Relaxed surfaces of HfCoSi (Pnma)

Miller indices refer to the conventional cell with roughly a = 6.4 Å, b = 3.8 Å, c = 7.1 Å. A slab's termination, or an adsorbate's site, needn't be the most stable one. Unless it was free, the lattice is the bulk crystal's, which may come from another functional.

A (101) slab (12 Co, 12 Hf and 12 Si atoms, net moment 8.1 μB), relaxed in r2SCAN:
36
Lattice="3.8598 0 0 0 9.4645 0 0 0 27.4712" pbc="T T F"
Si 0.965 6.786 7.573
Hf 0.965 3.997 7.691
Hf 2.895 8.816 7.724
Co 2.895 2.283 8.238
Si 0.965 1.172 8.359
Co 2.895 6.275 8.624
Co 0.965 8.331 9.386
Si 2.895 4.086 9.568
Co 0.965 2.907 10.072
Hf 2.895 1.004 10.457
Hf 0.965 5.752 10.484
Si 2.895 7.692 10.538
Si 0.965 1.763 12.221
Hf 2.895 3.698 12.296
Hf 0.965 8.469 12.305
Co 2.895 6.558 12.705
Si 0.965 5.391 13.224
Co 2.895 1.131 13.333
Co 0.965 3.131 14.139
Si 2.895 8.335 14.247
Co 0.965 7.168 14.766
Hf 0.965 0.564 15.175
Si 2.895 2.499 15.25
Hf 2.895 5.257 15.166
Si 0.965 6.034 16.933
Hf 0.965 3.258 17.015
Hf 2.895 7.974 16.988
Co 2.895 1.355 17.399
Si 0.965 0.176 17.903
Co 2.895 5.395 18.085
Co 0.965 7.451 18.847
Si 2.895 3.09 19.112
Co 0.965 1.979 19.233
Hf 0.965 4.91 19.747
Hf 2.895 0.265 19.78
Si 2.895 6.941 19.898

A (210) slab (20 Co, 20 Hf and 20 Si atoms, net moment 15.8 μB), relaxed in r2SCAN:
60
Lattice="7.0172 0 0 0 9.9964 0 0 0 26.3626" pbc="T T F"
Si 2.721 2.374 7.469
Si 0.788 7.372 7.469
Hf 1.404 4.781 7.808
Hf 2.105 9.78 7.808
Co 0.522 1.909 8.27
Co 2.986 6.907 8.27
Co 3.939 4.072 8.542
Co 6.587 9.07 8.542
Hf 4.93 1.338 8.86
Hf 5.595 6.336 8.86
Si 6.262 3.684 8.971
Si 4.264 8.682 8.971
Si 0.725 0.409 9.99
Si 2.784 5.407 9.99
Hf 2.147 2.741 10.152
Hf 1.362 7.739 10.152
Co 0.475 4.855 10.607
Co 3.034 9.853 10.607
Co 6.551 2.163 10.884
Co 3.975 7.161 10.884
Hf 4.899 4.253 11.296
Hf 5.627 9.251 11.296
Si 4.253 1.607 11.498
Si 6.273 6.605 11.498
Si 0.76 3.387 12.417
Si 2.748 8.385 12.417
Hf 1.366 0.737 12.602
Hf 2.143 5.735 12.602
Co 3.058 2.838 13.054
Co 0.451 7.837 13.054
Co 3.959 0.142 13.309
Co 6.567 5.141 13.309
Hf 5.651 2.244 13.761
Hf 4.875 7.242 13.761
Si 4.269 4.592 13.945
Si 6.257 9.59 13.945
Si 2.764 1.374 14.864
Si 0.744 6.372 14.864
Hf 1.39 3.726 15.067
Hf 2.118 8.724 15.067
Co 0.467 0.818 15.478
Co 3.042 5.816 15.478
Co 3.983 3.124 15.755
Co 6.542 8.122 15.755
Hf 4.871 0.24 16.21
Hf 5.655 5.238 16.21
Si 6.293 2.572 16.373
Si 4.233 7.57 16.373
Si 2.753 4.295 17.392
Si 0.755 9.293 17.392
Hf 2.087 1.643 17.503
Hf 1.422 6.641 17.503
Co 0.43 3.907 17.82
Co 3.078 8.905 17.82
Co 6.495 1.071 18.093
Co 4.031 6.07 18.093
Hf 4.913 3.197 18.554
Hf 5.613 8.196 18.554
Si 4.297 0.607 18.894
Si 6.229 5.605 18.894

A (112) slab (20 Co, 20 Hf and 20 Si atoms, net moment 13.7 μB), relaxed in r2SCAN:
60
Lattice="7.4319 0 0 -3.4227 9.6312 0 0 0 25.9147" pbc="T T F"
Si 2.318 2.463 7.578
Si -0.482 5.004 7.686
Co 0.917 6.841 7.713
Hf 4.439 4.024 7.909
Hf 2.757 8.928 7.95
Co 1.715 0.371 8.21
Co 4.318 1.397 8.268
Hf -0.255 2.383 8.513
Si 3.006 6.286 8.523
Hf -1.917 7.187 8.558
Co 1.565 4.419 8.686
Si 0.199 8.875 8.683
Co -1.038 4.622 9.95
Si 0.295 0.159 9.961
Hf 2.463 1.834 10.246
Si 5.04 2.783 10.173
Hf 0.827 6.653 10.223
Co 3.696 7.634 10.494
Co -1.117 8.751 10.626
Hf 5.168 0.127 10.849
Si 0.962 4.025 10.945
Hf 3.524 4.951 10.883
Co -0.391 2.155 11.196
Si -1.746 6.597 11.183
Co 4.402 2.348 12.323
Si 2.32 7.556 12.36
Si 3.034 0.495 12.521
Hf -1.185 4.375 12.638
Hf -2.951 9.205 12.629
Co 1.7 5.377 12.868
Co 4.314 6.513 13.046
Hf 1.533 2.686 13.285
Hf -0.233 7.515 13.277
Si 6.402 1.764 13.393
Si 3.693 4.334 13.555
Co 1.612 9.542 13.592
Co 2.395 0.104 14.719
Si 0.328 5.294 14.732
Hf 2.49 6.94 15.032
Si -2.381 7.866 14.97
Hf 4.269 2.133 15.066
Co -0.301 3.139 15.288
Co 2.318 4.257 15.42
Hf 6.973 0.425 15.668
Hf 5.187 5.238 15.692
Si 0.974 9.108 15.742
Si 1.71 2.1 15.954
Co -0.38 7.268 15.965
Si 5.815 3.015 17.232
Co 4.449 7.471 17.229
Hf 0.499 4.704 17.356
Si 3.008 5.605 17.392
Hf -1.163 9.507 17.402
Co 5.119 0.863 17.646
Co 0.29 1.889 17.705
Hf 3.257 2.962 17.965
Hf 1.574 7.867 18.006
Co 5.097 5.049 18.201
Si -0.936 6.886 18.228
Si 3.696 9.428 18.336

A (201) slab (16 Co, 16 Hf and 16 Si atoms, net moment 8.2 μB), relaxed in r2SCAN:
48
Lattice="3.8598 0 0 0 15.4045 0 0 0 26.8087" pbc="T T F"
Si 0.965 13.963 7.617
Hf 2.895 0.498 8.266
Hf 2.895 8.025 8.487
Si 2.895 10.825 8.451
Co 2.895 13.325 8.53
Co 0.965 9.593 8.964
Si 0.965 2.03 9.453
Co 2.895 3.143 9.646
Hf 0.965 4.981 9.595
Co 0.965 14.939 9.774
Hf 0.965 12.128 9.897
Si 0.965 7.715 10.395
Si 2.895 13.973 10.689
Hf 2.895 9.629 11.055
Co 2.895 6.874 11.226
Hf 2.895 1.256 11.386
Si 2.895 4.477 11.443
Co 0.965 3.188 11.607
Si 0.965 10.983 12.434
Co 2.895 12.239 12.364
Co 0.965 8.505 12.637
Hf 0.965 14.182 12.573
Hf 0.965 5.747 12.848
Si 0.965 1.442 13.315
Si 2.895 7.569 13.494
Hf 2.895 3.265 13.961
Co 2.895 0.506 14.172
Hf 2.895 10.234 14.236
Co 0.965 12.177 14.445
Si 2.895 13.433 14.375
Co 2.895 5.824 15.202
Si 0.965 4.534 15.366
Hf 0.965 7.755 15.423
Co 0.965 2.138 15.583
Hf 0.965 14.787 15.753
Si 0.965 10.443 16.12
Si 2.895 1.297 16.414
Hf 2.895 12.288 16.911
Co 2.895 9.477 17.035
Hf 2.895 4.031 17.214
Co 0.965 5.868 17.162
Si 2.895 6.981 17.356
Co 2.895 14.823 17.844
Hf 0.965 0.986 18.322
Co 0.965 11.091 18.279
Si 0.965 13.591 18.357
Hf 0.965 8.513 18.543
Si 2.895 10.453 19.192
